Relaxed structures from a DFT study of Be on In's site at the P core of the 90° Shockley partial in InP (F-43m)

They can include metastable forms and reference structures, such as a clean host or a free molecule. Learned potentials proposed many of the starting structures, and made any amorphous part.

The defect in the dipole's cell (BeIn287P288, charge +1, net moment 2 μB), relaxed in r2SCAN:
576
Lattice="20.4103 -20.5032 0.021 22.9027 20.5032 -0.0398 0 0 16.707" pbc="T T T"
In 23.616 -16.651 0.013
P 11.417 -10.683 0.022
In 8.957 -6.378 0.016
P 37.688 -3.926 -0.005
P 8.867 -3.81 0.017
In 3.964 -2.986 0.01
In 1.116 0.427 0.006
P 36.88 2.931 -0.006
P 22.065 2.988 -0.015
In 17.368 3.9 -0.011
In 24.492 3.862 -0.017
P 31.879 6.344 0.037
P 17.425 6.44 0
P 24.596 6.418 -0.008
In 34.302 7.232 -0.007
In 19.826 7.282 -0.008
In 27.023 7.254 -0.001
P 12.643 9.816 -0.018
P 19.835 9.831 0.001
P 27.055 9.819 -0.006
In 15.04 10.643 0.03
In 22.234 10.691 -0.011
In 29.474 10.676 0.008
P 22.182 13.249 -0.016
P 29.446 13.244 -0.014
In 17.386 14.032 -0.008
In 24.587 14.098 -0.021
In 19.632 17.495 -0.032
P 3.549 -0.445 0.074
In 8.253 0.432 0.054
In 14.642 0.636 0.143
In 31.853 3.759 0.106
P 15.003 13.183 0.087
In 33.074 -3.099 0.247
P 33.91 -0.634 0.894
In 11.932 0.634 1.628
P 35.985 -0.632 1.734
P 12.747 -3.75 1.94
P 31.818 -7.307 2.048
In 12.67 -6.338 2.033
In 29.642 -3.053 1.982
P 30.034 -0.499 1.984
P 22.941 -0.431 2.049
In 25.391 0.436 1.975
In 40.848 0.442 2.041
P 11.415 3.089 2.026
In 6.75 3.911 2.038
In 9.055 7.312 2.026
P 17.629 -17.512 2.091
In 20.037 -16.651 2.098
P 19.916 -14.097 2.094
P 27.082 -14.051 2.067
In 15.029 -13.28 2.098
In 22.32 -13.239 2.093
P 15.041 -10.697 2.093
P 22.29 -10.683 2.086
P 29.444 -10.657 2.07
In 10.212 -9.786 2.115
In 17.469 -9.834 2.092
In 24.688 -9.811 2.085
In 31.843 -9.842 2.068
P 17.529 -7.264 2.094
P 24.728 -7.261 2.079
P 10.229 -7.194 2.103
In 19.961 -6.412 2.083
In 27.13 -6.407 2.071
P 27.233 -3.856 2.057
P 5.229 -3.821 2.109
P 20.128 -3.849 2.081
In 36.473 -3.147 2.082
In 15.263 -2.973 2.054
In 22.57 -2.978 2.051
In 7.648 -2.925 2.14
P 15.834 -0.453 2.112
In 4.803 0.433 2.132
In 18.245 0.438 2.075
P 4.398 2.976 2.073
P 18.489 2.987 2.077
P 25.704 2.986 2.059
In 35.536 3.708 2.079
In 28.173 3.789 2.054
In 20.898 3.857 2.075
In 13.783 3.983 2.078
P 35.507 6.308 2.069
P 20.998 6.412 2.082
P 28.242 6.366 2.077
P 13.834 6.503 2.083
In 30.673 7.22 2.13
In 16.246 7.281 2.092
In 23.405 7.279 2.081
P 16.242 9.819 2.114
P 23.434 9.838 2.081
P 30.703 9.807 2.096
In 18.635 10.671 2.091
In 25.848 10.69 2.081
P 18.583 13.22 2.091
P 25.814 13.254 2.072
In 20.969 14.088 2.075
In 28.229 14.118 2.077
P 20.836 16.644 2.058
In 23.223 17.509 2.051
P 22.853 20.057 2.052
In 34.206 -6.522 2.213
P 33.027 2.877 2.247
P 7.274 -0.378 2.251
P 34.115 -3.986 2.369
In 32.333 0.406 2.634
P 12.357 -0.46 3.908
In 28.827 0.409 4.024
In 37.07 0.417 3.985
P 30.617 -4.047 4.122
In 26.109 -2.989 4.145
In 11.625 -2.939 4.096
P 26.434 -0.44 4.124
P 39.56 -0.439 4.057
P 14.926 2.998 4.131
P 36.846 2.963 4.148
P 7.87 3.105 4.15
In 39.285 3.828 4.131
In 24.504 3.851 4.148
In 10.238 3.981 4.137
P 10.249 6.51 4.118
P 24.441 16.647 4.144
In 19.618 17.523 4.128
P 21.235 -17.524 4.184
In 23.631 -16.66 4.188
P 16.277 -14.113 4.181
P 23.509 -14.108 4.181
In 18.696 -13.254 4.18
In 25.898 -13.24 4.174
P 11.421 -10.692 4.195
P 18.68 -10.692 4.177
P 25.855 -10.693 4.173
In 28.248 -9.853 4.165
In 13.836 -9.79 4.173
In 21.094 -9.834 4.174
P 21.146 -7.275 4.17
P 28.249 -7.318 4.167
P 13.868 -7.2 4.152
In 30.66 -6.566 4.168
In 16.319 -6.383 4.175
In 23.555 -6.404 4.164
In 9.027 -6.266 4.195
P 37.677 -3.898 4.19
P 16.442 -3.809 4.178
P 23.697 -3.848 4.159
P 9.06 -3.651 4.201
In 3.941 -2.993 4.187
In 18.92 -2.985 4.162
P 3.575 -0.445 4.188
P 19.327 -0.441 4.198
In 1.153 0.43 4.158
In 14.724 0.443 4.212
In 21.778 0.433 4.155
P 29.353 2.933 4.182
P 22.074 2.984 4.159
In 17.323 3.855 4.163
P 31.876 6.34 4.243
P 17.407 6.405 4.179
P 24.61 6.414 4.162
In 34.307 7.22 4.164
In 12.64 7.337 4.163
In 19.808 7.261 4.171
In 27.037 7.261 4.161
P 19.826 9.814 4.176
P 27.078 9.834 4.163
P 12.627 9.868 4.159
In 15.042 10.636 4.205
In 22.225 10.681 4.17
In 29.5 10.714 4.176
P 22.175 13.238 4.163
P 29.507 13.301 4.16
In 17.384 14.053 4.182
In 24.579 14.09 4.158
In 31.846 3.756 4.333
P 15.014 13.171 4.256
In 8.349 0.592 4.395
In 32.908 -3.127 4.474
P 32.244 -0.635 5.121
In 10.847 0.626 5.635
P 30.167 -0.635 5.947
P 36.116 -0.503 6.139
In 40.818 0.427 6.147
P 20.112 -3.853 6.249
In 29.586 -3.131 6.234
P 22.93 -0.438 6.248
In 25.35 0.453 6.239
P 11.426 3.062 6.177
In 20.895 3.844 6.248
In 28.13 3.838 6.245
In 13.796 3.919 6.203
P 13.825 6.46 6.236
In 9.056 7.303 6.223
P 25.805 13.234 6.244
In 20.967 14.097 6.246
In 28.218 14.094 6.242
P 20.821 16.655 6.223
In 23.213 17.518 6.227
P 22.858 20.07 6.196
P 17.602 -17.523 6.263
In 20.019 -16.666 6.269
P 19.903 -14.109 6.271
P 27.082 -14.059 6.278
In 22.31 -13.252 6.27
In 15.07 -13.237 6.27
P 15.055 -10.668 6.258
P 22.279 -10.694 6.266
P 29.446 -10.663 6.259
In 10.216 -9.789 6.283
In 17.481 -9.824 6.263
In 24.676 -9.826 6.259
In 31.846 -9.848 6.285
P 17.533 -7.26 6.253
P 24.709 -7.275 6.259
P 31.833 -7.314 6.29
P 10.233 -7.196 6.279
In 19.961 -6.413 6.257
In 27.113 -6.444 6.26
In 12.674 -6.333 6.264
P 5.206 -3.851 6.266
P 27.189 -3.894 6.257
P 12.747 -3.74 6.27
In 36.489 -3.052 6.274
In 15.254 -2.955 6.295
In 22.542 -2.982 6.251
In 7.614 -2.941 6.27
In 4.654 0.428 6.319
In 18.147 0.433 6.292
P 4.388 2.981 6.265
P 18.477 2.977 6.253
P 25.681 2.998 6.25
In 35.633 3.83 6.281
In 6.75 3.9 6.265
P 20.996 6.402 6.256
P 28.23 6.401 6.263
P 35.555 6.393 6.255
In 30.662 7.248 6.309
In 16.228 7.273 6.264
In 23.406 7.266 6.251
P 16.234 9.814 6.293
P 23.432 9.825 6.254
P 30.7 9.826 6.272
In 18.631 10.661 6.262
In 25.848 10.67 6.253
P 18.586 13.209 6.262
In 34.227 -6.516 6.365
P 7.041 -0.439 6.352
P 15.674 -0.406 6.395
P 33.214 2.931 6.435
P 34.169 -3.976 6.482
In 33.83 0.451 6.827
P 10.701 -0.424 8.044
In 29.129 0.414 8.202
In 37.355 0.396 8.172
P 25.872 -10.649 8.35
In 28.272 -9.801 8.346
P 13.899 -7.245 8.33
P 16.494 -3.852 8.347
P 23.704 -3.838 8.345
In 11.293 -2.938 8.27
P 19.352 -0.461 8.338
P 39.748 -0.455 8.284
P 26.63 -0.434 8.255
In 21.767 0.437 8.328
P 7.94 2.993 8.332
P 22.068 2.986 8.339
P 29.386 2.959 8.316
P 14.948 3.144 8.332
In 39.29 3.843 8.327
In 10.281 3.932 8.269
In 17.369 3.901 8.341
In 24.493 3.861 8.341
P 24.597 6.417 8.347
P 10.252 6.467 8.304
In 34.303 7.233 8.349
In 12.646 7.294 8.329
In 19.826 7.283 8.344
P 12.634 9.829 8.347
P 27.056 9.814 8.35
In 22.233 10.692 8.341
P 22.18 13.249 8.335
P 29.447 13.243 8.34
In 17.383 14.035 8.348
In 24.586 14.098 8.331
P 24.454 16.656 8.313
In 19.622 17.491 8.324
P 21.222 -17.525 8.36
In 23.614 -16.656 8.367
P 16.281 -14.1 8.363
P 23.511 -14.099 8.359
In 18.7 -13.245 8.362
In 25.889 -13.193 8.35
P 11.417 -10.683 8.377
P 18.677 -10.682 8.357
In 13.844 -9.821 8.354
In 21.093 -9.827 8.355
P 21.143 -7.265 8.351
P 28.301 -7.254 8.353
In 8.958 -6.379 8.369
In 16.342 -6.414 8.351
In 23.555 -6.399 8.352
In 30.7 -6.411 8.376
P 37.672 -3.923 8.36
P 8.868 -3.812 8.369
P 30.757 -3.85 8.396
In 3.962 -2.986 8.362
In 18.951 -3.003 8.353
In 26.118 -2.965 8.351
P 3.548 -0.445 8.428
In 1.114 0.425 8.359
In 8.251 0.433 8.408
P 36.876 2.929 8.351
P 31.88 6.343 8.396
P 17.424 6.441 8.351
In 27.026 7.248 8.36
P 19.834 9.832 8.352
In 15.035 10.648 8.384
In 29.474 10.674 8.362
P 14.996 13.19 8.441
In 14.642 0.638 8.495
In 31.864 3.759 8.476
In 33.165 -3.087 8.65
P 33.916 -0.614 9.268
In 11.933 0.634 9.978
P 35.994 -0.632 10.096
P 12.748 -3.751 10.293
In 25.391 0.437 10.348
P 17.629 -17.512 10.445
P 19.915 -14.098 10.448
P 27.082 -14.052 10.424
In 22.319 -13.24 10.447
P 15.04 -10.699 10.448
P 22.289 -10.684 10.441
P 29.443 -10.659 10.432
In 17.468 -9.835 10.449
In 24.686 -9.813 10.442
P 24.724 -7.263 10.438
In 19.961 -6.412 10.447
In 27.126 -6.411 10.444
In 12.67 -6.338 10.387
P 27.231 -3.86 10.438
In 15.263 -2.973 10.407
P 30.031 -0.522 10.372
P 22.94 -0.431 10.406
In 18.246 0.438 10.428
In 40.852 0.443 10.399
P 4.397 2.976 10.428
P 18.489 2.987 10.428
P 25.703 2.985 10.417
P 11.415 3.089 10.379
In 35.532 3.702 10.439
In 28.172 3.785 10.447
In 6.749 3.91 10.393
In 20.898 3.857 10.427
In 13.782 3.984 10.428
P 35.506 6.304 10.425
P 20.997 6.412 10.433
P 28.242 6.362 10.442
P 13.834 6.504 10.434
In 9.054 7.311 10.383
In 16.246 7.282 10.443
In 23.404 7.279 10.435
P 23.434 9.838 10.433
In 18.635 10.671 10.443
In 25.848 10.69 10.434
P 18.583 13.22 10.444
P 25.814 13.254 10.424
In 20.97 14.088 10.428
In 28.229 14.118 10.43
P 20.836 16.643 10.409
In 23.224 17.508 10.403
P 22.856 20.057 10.408
In 20.037 -16.651 10.451
In 15.028 -13.282 10.453
In 10.211 -9.787 10.47
In 31.842 -9.845 10.452
P 17.529 -7.264 10.451
P 31.82 -7.311 10.47
P 10.229 -7.195 10.457
P 5.228 -3.821 10.46
P 20.129 -3.849 10.452
In 29.644 -3.074 10.549
In 36.477 -3.146 10.469
In 22.571 -2.979 10.452
In 7.648 -2.926 10.492
P 15.835 -0.453 10.463
In 4.801 0.433 10.486
In 30.673 7.22 10.488
P 16.242 9.82 10.464
P 30.702 9.806 10.45
In 34.211 -6.522 10.577
P 7.273 -0.379 10.604
P 33.026 2.857 10.614
P 34.122 -3.992 10.788
In 32.321 0.383 11.043
P 12.357 -0.46 12.258
In 37.073 0.419 12.346
In 11.623 -2.939 12.447
P 39.563 -0.438 12.414
P 21.237 -17.522 12.538
In 23.632 -16.657 12.542
P 16.28 -14.111 12.535
P 23.511 -14.105 12.535
In 18.699 -13.25 12.535
In 25.898 -13.235 12.53
P 11.42 -10.694 12.549
P 18.686 -10.689 12.532
P 25.858 -10.688 12.528
In 13.835 -9.791 12.527
In 21.101 -9.829 12.532
In 28.249 -9.839 12.526
P 21.159 -7.27 12.529
P 28.253 -7.31 12.531
P 13.867 -7.201 12.506
In 16.317 -6.383 12.531
In 23.569 -6.393 12.534
In 9.026 -6.265 12.548
P 16.437 -3.809 12.534
P 23.753 -3.842 12.537
In 3.943 -2.993 12.539
In 18.914 -2.983 12.524
P 3.576 -0.444 12.543
P 26.429 -0.448 12.482
In 28.84 0.348 12.457
In 1.155 0.432 12.513
In 21.777 0.436 12.513
P 14.926 2.997 12.481
P 22.071 2.987 12.513
P 36.851 2.964 12.504
P 7.87 3.104 12.504
In 39.289 3.831 12.486
In 17.323 3.856 12.515
In 24.501 3.851 12.507
In 10.238 3.98 12.491
P 17.407 6.405 12.53
P 24.608 6.415 12.516
P 10.25 6.508 12.473
In 34.305 7.217 12.519
In 12.643 7.327 12.52
In 19.808 7.261 12.522
In 27.035 7.264 12.52
P 19.827 9.813 12.527
P 27.077 9.837 12.518
P 12.634 9.856 12.526
In 22.225 10.681 12.522
In 29.498 10.716 12.529
P 22.176 13.238 12.515
P 29.506 13.302 12.513
In 17.389 14.049 12.539
In 24.579 14.091 12.51
P 24.443 16.648 12.496
In 19.631 17.526 12.485
In 30.642 -6.483 12.563
P 37.698 -3.901 12.556
P 9.059 -3.651 12.553
In 26.195 -3.009 12.593
P 19.325 -0.439 12.552
In 14.725 0.442 12.563
P 29.361 2.89 12.558
P 31.875 6.335 12.598
In 15.047 10.631 12.56
P 15.023 13.163 12.613
In 8.348 0.591 12.748
In 31.842 3.751 12.693
P 30.499 -3.978 12.757
In 32.846 -3.159 12.884
P 32.18 -0.683 13.521
In 10.847 0.624 13.985
P 30.089 -0.911 14.312
P 36.096 -0.504 14.486
In 40.821 0.431 14.503
P 11.426 3.059 14.53
P 17.609 -17.518 14.617
In 20.025 -16.658 14.623
P 19.913 -14.099 14.625
P 27.083 -14.058 14.631
In 15.071 -13.236 14.624
In 22.319 -13.235 14.623
P 15.057 -10.667 14.611
P 22.302 -10.674 14.62
P 29.448 -10.663 14.613
In 10.214 -9.789 14.636
In 17.483 -9.822 14.617
In 24.702 -9.785 14.612
In 31.845 -9.842 14.64
P 17.536 -7.258 14.607
P 31.834 -7.316 14.646
P 10.231 -7.196 14.632
P 24.771 -7.229 14.613
In 19.965 -6.409 14.611
In 12.671 -6.333 14.617
In 27.172 -6.317 14.612
P 5.206 -3.851 14.619
P 20.119 -3.85 14.602
P 27.522 -3.784 14.611
P 12.743 -3.739 14.623
Be 29.638 -3.124 14.561
In 15.247 -2.954 14.648
In 22.555 -2.985 14.605
In 36.491 -3.049 14.627
In 7.614 -2.942 14.623
P 22.927 -0.437 14.603
In 18.145 0.435 14.646
In 25.35 0.45 14.596
P 4.388 2.982 14.619
P 18.474 2.979 14.606
P 25.681 2.998 14.604
In 20.892 3.847 14.602
In 28.135 3.83 14.603
In 35.633 3.828 14.634
In 6.75 3.901 14.619
In 13.798 3.911 14.556
P 13.83 6.45 14.59
P 20.994 6.404 14.609
P 28.229 6.396 14.616
P 35.556 6.392 14.609
In 9.057 7.305 14.577
In 16.231 7.268 14.618
In 23.404 7.267 14.604
P 16.24 9.809 14.648
P 23.431 9.826 14.608
P 30.698 9.827 14.624
In 18.635 10.657 14.616
In 25.846 10.674 14.606
P 18.593 13.205 14.617
P 25.805 13.237 14.597
In 20.971 14.097 14.6
In 28.218 14.095 14.596
P 20.833 16.655 14.578
In 23.222 17.52 14.582
P 22.86 20.072 14.551
In 34.227 -6.525 14.719
P 7.042 -0.44 14.706
P 15.671 -0.405 14.748
In 4.655 0.429 14.673
In 30.659 7.249 14.661
P 34.188 -3.991 14.842
P 33.217 2.926 14.784
In 33.795 0.434 15.174
P 10.704 -0.422 16.398
P 30.658 -3.752 16.472
In 29.148 0.349 16.459
In 37.343 0.395 16.516
In 26.201 -2.983 16.61
In 11.292 -2.937 16.625
P 39.74 -0.453 16.633
P 26.631 -0.434 16.609
In 10.281 3.93 16.622
P 21.224 -17.522 16.714
P 16.284 -14.098 16.716
P 23.514 -14.094 16.712
In 18.704 -13.241 16.714
In 25.892 -13.184 16.701
P 18.684 -10.678 16.709
P 25.88 -10.64 16.702
In 13.843 -9.82 16.706
In 21.1 -9.821 16.705
In 28.277 -9.781 16.693
P 21.156 -7.26 16.701
P 13.898 -7.245 16.682
P 28.313 -7.238 16.695
In 16.34 -6.413 16.702
In 23.57 -6.389 16.69
In 30.685 -6.31 16.682
P 16.488 -3.851 16.697
P 23.758 -3.833 16.675
In 18.944 -3.001 16.698
P 19.349 -0.459 16.691
In 21.765 0.44 16.679
P 29.393 2.917 16.651
P 7.94 2.992 16.685
P 14.948 3.142 16.688
In 39.293 3.845 16.68
P 10.253 6.464 16.656
In 12.649 7.284 16.68
P 24.456 16.657 16.67
